Relaxed surfaces of AgGeTeO6 (C2)

Miller indices refer to the conventional cell with roughly a = 5.2 Å, b = 8.6 Å, c = 4.9 Å, beta = 96.5°. A slab's termination, or an adsorbate's site, needn't be the most stable one. Unless it was free, the lattice is the bulk crystal's, which may come from another functional.

A (001) slab with H2O added as an adsorbate (8 Ag, 8 Ge, 2 H, 49 O and 8 Te atoms), relaxed in r2SCAN with the first 22 atoms held:
75
Lattice="5.1574 8.6237 0 -5.1574 8.6237 0 0 0 24.0636" pbc="T T F"
Ag -4.351 8.616 6.282
Ag 0.807 8.616 6.283
O 0.164 4.324 7.333
O -2.333 8.629 7.265
O 2.823 8.63 7.268
O 0.165 12.948 7.333
O -0.226 1.631 7.415
O -2.813 5.945 7.417
O 2.345 5.945 7.419
O -0.186 6.951 7.415
O -0.225 10.254 7.416
O -2.77 11.253 7.418
O 2.388 11.254 7.418
O -0.187 15.574 7.415
Te 0.793 2.912 8.398
Ge 0.788 5.7 8.375
Te -1.802 7.179 8.411
Te 3.355 7.179 8.413
Ge -1.798 10.055 8.393
Ge 3.36 10.055 8.395
Te 0.793 11.536 8.398
Ge 0.788 14.324 8.374
O -1.147 8.645 9.442
O 4.011 8.646 9.441
O -0.851 2.763 9.502
O 1.442 4.339 9.492
O -0.816 5.842 9.503
O -3.448 7.106 9.491
O 1.709 7.112 9.494
O -3.415 10.133 9.488
O 1.743 10.129 9.489
O -0.85 11.387 9.503
O 1.442 12.961 9.494
O -0.818 14.467 9.504
Ag -1.42 4.314 10.778
Ag -3.999 8.631 10.804
Ag 1.162 8.632 10.797
Ag -1.414 12.939 10.785
O 0.563 1.538 12.107
O 0.908 4.335 12.134
O -2.012 5.833 12.077
O 3.171 5.812 12.104
O 0.602 7.086 12.075
O 3.472 8.641 12.094
O -1.703 8.652 12.098
O 0.558 10.149 12.092
O -1.959 11.421 12.101
O 3.187 11.411 12.075
O 0.877 12.95 12.141
O 0.601 15.69 12.097
Te 1.549 2.875 13.176
Ge 1.552 5.746 13.182
Te -1.046 7.216 13.164
Te 4.121 7.223 13.199
Ge -1.042 10.01 13.223
Ge 4.111 10.014 13.205
Te 1.547 11.49 13.172
Ge 1.541 14.357 13.181
O -0.033 5.927 14.137
O -0.088 2.669 14.172
O -2.638 6.937 14.178
O 2.518 6.942 14.171
O -2.603 10.263 14.179
O 2.557 10.25 14.161
O -0.059 11.251 14.187
O -0.016 14.57 14.191
O 2.075 4.322 14.326
O -0.435 8.617 14.264
O 4.74 8.646 14.261
O 2.118 12.939 14.288
Ag -1.062 12.924 15.304
Ag -0.96 4.221 15.41
H -2.243 6.393 15.921
O -1.732 5.966 16.641
H -1.001 6.58 16.787

A (001) slab with H2O added as an adsorbate (8 Ag, 8 Ge, 2 H, 49 O and 8 Te atoms), relaxed in r2SCAN with the first 22 atoms held:
75
Lattice="5.1574 8.6237 0 -5.1574 8.6237 0 0 0 24.0636" pbc="T T F"
Ag -4.351 8.616 6.282
Ag 0.807 8.616 6.283
O 0.164 4.324 7.333
O -2.333 8.629 7.265
O 2.823 8.63 7.268
O 0.165 12.948 7.333
O -0.226 1.631 7.415
O -2.813 5.945 7.417
O 2.345 5.945 7.419
O -0.186 6.951 7.415
O -0.225 10.254 7.416
O -2.77 11.253 7.418
O 2.388 11.254 7.418
O -0.187 15.574 7.415
Te 0.793 2.912 8.398
Ge 0.788 5.7 8.375
Te -1.802 7.179 8.411
Te 3.355 7.179 8.413
Ge -1.798 10.055 8.393
Ge 3.36 10.055 8.395
Te 0.793 11.536 8.398
Ge 0.788 14.324 8.374
O -1.148 8.645 9.442
O 4.011 8.646 9.441
O -0.851 2.763 9.502
O 1.442 4.339 9.492
O -0.816 5.842 9.503
O -3.448 7.106 9.491
O 1.709 7.112 9.494
O -3.415 10.133 9.489
O 1.743 10.129 9.49
O -0.85 11.387 9.503
O 1.442 12.961 9.494
O -0.818 14.467 9.504
Ag -1.421 4.314 10.778
Ag -3.999 8.631 10.804
Ag 1.162 8.632 10.797
Ag -1.415 12.939 10.785
O 0.562 1.538 12.108
O 0.908 4.334 12.134
O -2.014 5.833 12.076
O 3.171 5.812 12.104
O 0.602 7.085 12.076
O 3.472 8.642 12.095
O -1.706 8.651 12.1
O 0.557 10.149 12.091
O -1.959 11.42 12.101
O 3.186 11.411 12.074
O 0.874 12.949 12.14
O 0.601 15.691 12.098
Te 1.549 2.875 13.177
Ge 1.551 5.746 13.182
Te -1.047 7.215 13.166
Te 4.12 7.223 13.199
Ge -1.043 10.01 13.222
Ge 4.111 10.014 13.207
Te 1.547 11.49 13.171
Ge 1.54 14.357 13.18
O -0.035 5.925 14.136
O -0.089 2.671 14.173
O -2.639 6.935 14.181
O 2.517 6.942 14.172
O -2.603 10.264 14.181
O 2.557 10.252 14.162
O -0.059 11.25 14.187
O -0.017 14.571 14.192
O 2.075 4.323 14.326
O -0.436 8.617 14.263
O 4.739 8.645 14.263
O 2.116 12.939 14.286
Ag -1.062 12.924 15.302
Ag -0.963 4.22 15.413
H -2.259 6.391 15.896
O -1.791 5.944 16.637
H -1.082 6.559 16.86

A (001) slab with NH3 added as an adsorbate (8 Ag, 8 Ge, 3 H, 1 N, 48 O and 8 Te atoms), relaxed in r2SCAN with the first 22 atoms held:
76
Lattice="5.1574 8.6237 0 -5.1574 8.6237 0 0 0 24.0636" pbc="T T F"
Ag -4.351 8.616 6.282
Ag 0.807 8.616 6.283
O 0.164 4.324 7.333
O -2.333 8.629 7.265
O 2.823 8.63 7.268
O 0.165 12.948 7.333
O -0.226 1.631 7.415
O -2.813 5.945 7.417
O 2.345 5.945 7.419
O -0.186 6.951 7.415
O -0.225 10.254 7.416
O -2.77 11.253 7.418
O 2.388 11.254 7.418
O -0.187 15.574 7.415
Te 0.793 2.912 8.398
Ge 0.788 5.7 8.375
Te -1.802 7.179 8.411
Te 3.355 7.179 8.413
Ge -1.798 10.055 8.393
Ge 3.36 10.055 8.395
Te 0.793 11.536 8.398
Ge 0.788 14.324 8.374
O -0.848 2.735 9.498
O 1.427 4.338 9.509
O -0.813 5.87 9.502
O -3.444 7.075 9.496
O 1.707 7.093 9.5
O -1.164 8.645 9.459
O 3.987 8.645 9.468
O 1.737 10.14 9.493
O -3.413 10.154 9.488
O -0.843 11.349 9.497
O 1.424 12.958 9.511
O -0.816 14.489 9.5
Ag -1.479 4.333 10.766
Ag -4.045 8.633 10.796
Ag 1.084 8.632 10.797
Ag -1.47 12.916 10.764
O 3.061 5.84 12.143
O 3.075 11.412 12.134
O 0.499 1.576 12.195
O 0.79 4.381 12.229
O -2.076 5.855 12.221
O 0.507 7.093 12.19
O -1.839 8.655 12.22
O 0.463 10.154 12.18
O -2.045 11.384 12.208
O 0.785 12.943 12.245
O 0.546 15.685 12.231
O 3.505 8.66 12.292
Te 1.478 2.928 13.231
Te 4.033 7.098 13.205
Ge 4.025 10.186 13.163
Ge 1.436 5.805 13.272
Te -1.134 7.228 13.274
Ge -1.146 10.031 13.288
Te 1.437 11.455 13.26
Ge 1.492 14.325 13.256
O 2.527 10.252 14.245
O -0.12 2.626 14.299
O -0.1 5.994 14.311
O -2.728 6.899 14.338
O 2.479 6.98 14.269
O -2.716 10.317 14.328
O -0.147 11.232 14.307
O -0.077 14.597 14.336
O 2.001 4.371 14.386
O -0.569 8.651 14.371
O 1.995 12.912 14.398
O 4.665 8.634 14.5
H -3.826 7.784 14.948
H -3.88 9.434 15.041
N -4.474 8.585 15.255
Ag -1.156 4.329 15.372
Ag -1.159 12.903 15.389
H -4.734 8.521 16.236

A (001) slab with NH3 added as an adsorbate (8 Ag, 8 Ge, 3 H, 1 N, 48 O and 8 Te atoms), relaxed in r2SCAN with the first 22 atoms held:
76
Lattice="5.1574 8.6237 0 -5.1574 8.6237 0 0 0 24.0636" pbc="T T F"
Ag -4.351 8.616 6.282
Ag 0.807 8.616 6.283
O 0.164 4.324 7.333
O -2.333 8.629 7.265
O 2.823 8.63 7.268
O 0.165 12.948 7.333
O -0.226 1.631 7.415
O -2.813 5.945 7.417
O 2.345 5.945 7.419
O -0.186 6.951 7.415
O -0.225 10.254 7.416
O -2.77 11.253 7.418
O 2.388 11.254 7.418
O -0.187 15.574 7.415
Te 0.793 2.912 8.398
Ge 0.788 5.7 8.375
Te -1.802 7.179 8.411
Te 3.355 7.179 8.413
Ge -1.798 10.055 8.393
Ge 3.36 10.055 8.395
Te 0.793 11.536 8.398
Ge 0.788 14.324 8.374
O -1.147 8.646 9.441
O 4.011 8.645 9.442
O -0.85 2.763 9.504
O 1.44 4.336 9.495
O -0.818 5.844 9.504
O -3.448 7.11 9.492
O 1.709 7.106 9.491
O -3.414 10.129 9.488
O 1.742 10.133 9.49
O -0.851 11.387 9.502
O 1.442 12.962 9.492
O -0.816 14.466 9.503
Ag -1.414 4.316 10.785
Ag -3.998 8.633 10.798
Ag 1.156 8.63 10.805
Ag -1.422 12.937 10.777
O 0.556 1.532 12.095
O -1.986 5.811 12.113
O 3.142 5.833 12.072
O 0.595 7.064 12.099
O -1.689 8.641 12.097
O 3.453 8.657 12.098
O 0.558 10.166 12.111
O -1.975 11.411 12.075
O 3.2 11.424 12.107
O 0.909 12.96 12.133
O 0.601 15.712 12.08
O 0.868 4.329 12.151
Te 1.546 2.869 13.177
Ge 1.542 5.735 13.186
Te -1.039 7.225 13.202
Te 4.104 7.216 13.164
Ge -1.052 10.017 13.203
Ge 4.115 10.01 13.226
Te 1.547 11.5 13.174
Ge 1.546 14.374 13.182
O -0.041 14.547 14.134
O -0.056 2.62 14.2
O -0.013 5.958 14.205
O -2.64 6.94 14.178
O 2.517 6.94 14.174
O -2.602 10.251 14.166
O 2.551 10.267 14.183
O -0.095 11.302 14.171
O 2.123 4.316 14.29
O 4.718 8.616 14.265
O -0.42 8.651 14.263
O 2.059 12.947 14.332
Ag -1.074 4.301 15.266
Ag -0.914 12.819 15.439
H 2.97 6.346 16.068
N -1.607 14.443 16.726
H -0.843 15.05 17
H 3.004 5.594 17.546

A (001) slab (8 Ag, 8 Ge, 48 O and 8 Te atoms), relaxed in r2SCAN with the first 22 atoms held:
72
Lattice="5.1574 8.6237 0 -5.1574 8.6237 0 0 0 24.0636" pbc="T T F"
Ag -4.351 8.616 6.282
Ag 0.807 8.616 6.283
O 0.164 4.324 7.333
O -2.333 8.629 7.265
O 2.823 8.63 7.268
O 0.165 12.948 7.333
O -0.226 1.631 7.415
O -2.813 5.945 7.417
O 2.345 5.945 7.419
O -0.186 6.951 7.415
O -0.225 10.254 7.416
O -2.77 11.253 7.418
O 2.388 11.254 7.418
O -0.187 15.574 7.415
Te 0.793 2.912 8.398
Ge 0.788 5.7 8.375
Te -1.802 7.179 8.411
Te 3.355 7.179 8.413
Ge -1.798 10.055 8.393
Ge 3.36 10.055 8.395
Te 0.793 11.536 8.398
Ge 0.788 14.324 8.374
O -1.146 8.646 9.44
O 4.011 8.646 9.441
O -0.85 2.763 9.502
O 1.442 4.337 9.493
O -0.817 5.844 9.503
O -3.449 7.111 9.494
O 1.709 7.11 9.496
O -3.414 10.126 9.489
O 1.743 10.127 9.489
O -0.85 11.387 9.502
O 1.443 12.962 9.492
O -0.816 14.468 9.504
Ag -1.414 4.318 10.78
Ag -3.994 8.629 10.799
Ag 1.163 8.63 10.799
Ag -1.414 12.941 10.781
O 0.567 1.533 12.077
O 0.896 4.334 12.139
O -1.993 5.815 12.091
O 3.163 5.817 12.09
O 0.599 7.076 12.078
O -1.694 8.651 12.09
O 3.464 8.65 12.088
O 0.567 10.156 12.079
O -1.959 11.423 12.085
O 3.199 11.424 12.085
O 0.896 12.957 12.14
O 0.599 15.7 12.078
Te 1.552 2.869 13.169
Ge 1.548 5.744 13.184
Te -1.045 7.225 13.182
Te 4.112 7.225 13.182
Ge -1.038 10.013 13.207
Ge 4.12 10.013 13.204
Te 1.553 11.492 13.169
Ge 1.547 14.368 13.184
O -0.063 2.64 14.165
O -0.025 5.943 14.162
O -2.638 6.941 14.164
O 2.519 6.941 14.164
O -0.416 8.636 14.25
O 4.743 8.637 14.248
O -2.594 10.26 14.164
O 2.564 10.259 14.162
O -0.063 11.264 14.167
O -0.026 14.568 14.164
O 2.083 4.32 14.315
O 2.084 12.943 14.314
Ag -1.056 4.305 15.296
Ag -1.058 12.929 15.295
